Relaxed crystal structures

RbCeS2 (R-3m), relaxed in r2SCAN:
{"group": "R-3m", "cell": {"a": 4.267, "c": 22.946}, "sites": [["Rb", "3a", 0, 0, 0], ["Ce", "3b", 0, 0, 0.5], ["S", "6c", 0, 0, 0.2325]]}

RbLi2Sb (Fm-3m), relaxed in r2SCAN:
{"group": "Fm-3m", "cell": {"a": 7.412}, "sites": [["Sb", "4a", 0, 0, 0], ["Rb", "4b", 0.5, 0.5, 0.5], ["Li", "8c", 0.25, 0.25, 0.25]]}

RbBe4Sb3 (R-3m), relaxed in r2SCAN:
{"group": "R-3m", "cell": {"a": 4.131, "c": 36.716}, "sites": [["Rb", "3a", 0, 0, 0], ["Sb", "3b", 0, 0, 0.5], ["Sb", "6c", 0, 0, 0.2594], ["Be", "6c", 0, 0, 0.4251], ["Be", "6c", 0, 0, 0.1946]]}

RbZn4As3 (R-3m), relaxed in r2SCAN:
{"group": "R-3m", "cell": {"a": 4.168, "c": 35.971}, "sites": [["Rb", "3a", 0, 0, 0], ["As", "3b", 0, 0, 0.5], ["As", "6c", 0, 0, 0.2635], ["Zn", "6c", 0, 0, 0.4172], ["Zn", "6c", 0, 0, 0.1959]]}

RbLi5As2 (R-3m), relaxed in r2SCAN:
{"group": "R-3m", "cell": {"a": 4.375, "c": 28.069}, "sites": [["Rb", "3a", 0, 0, 0], ["Li", "3b", 0, 0, 0.5], ["As", "6c", 0, 0, 0.2316], ["Li", "6c", 0, 0, 0.4149], ["Li", "6c", 0, 0, 0.1308]]}

RbLi5Sb2 (R-3m), relaxed in r2SCAN:
{"group": "R-3m", "cell": {"a": 4.7, "c": 29.077}, "sites": [["Rb", "3a", 0, 0, 0], ["Li", "3b", 0, 0, 0.5], ["Sb", "6c", 0, 0, 0.2337], ["Li", "6c", 0, 0, 0.413], ["Li", "6c", 0, 0, 0.1313]]}

RbLi4Ca2Sb3 (R-3m), relaxed in r2SCAN:
{"group": "R-3m", "cell": {"a": 4.793, "c": 39.98}, "sites": [["Rb", "3a", 0, 0, 0], ["Sb", "3b", 0, 0, 0.5], ["Sb", "6c", 0, 0, 0.2643], ["Li", "6c", 0, 0, 0.3981], ["Li", "6c", 0, 0, 0.1893], ["Ca", "6c", 0, 0, 0.1077]]}

RbNaLi4Sb2 (R-3m), relaxed in r2SCAN:
{"group": "R-3m", "cell": {"a": 4.761, "c": 30.199}, "sites": [["Rb", "3a", 0, 0, 0], ["Na", "3b", 0, 0, 0.5], ["Sb", "6c", 0, 0, 0.237], ["Li", "6c", 0, 0, 0.4106], ["Li", "6c", 0, 0, 0.1226]]}
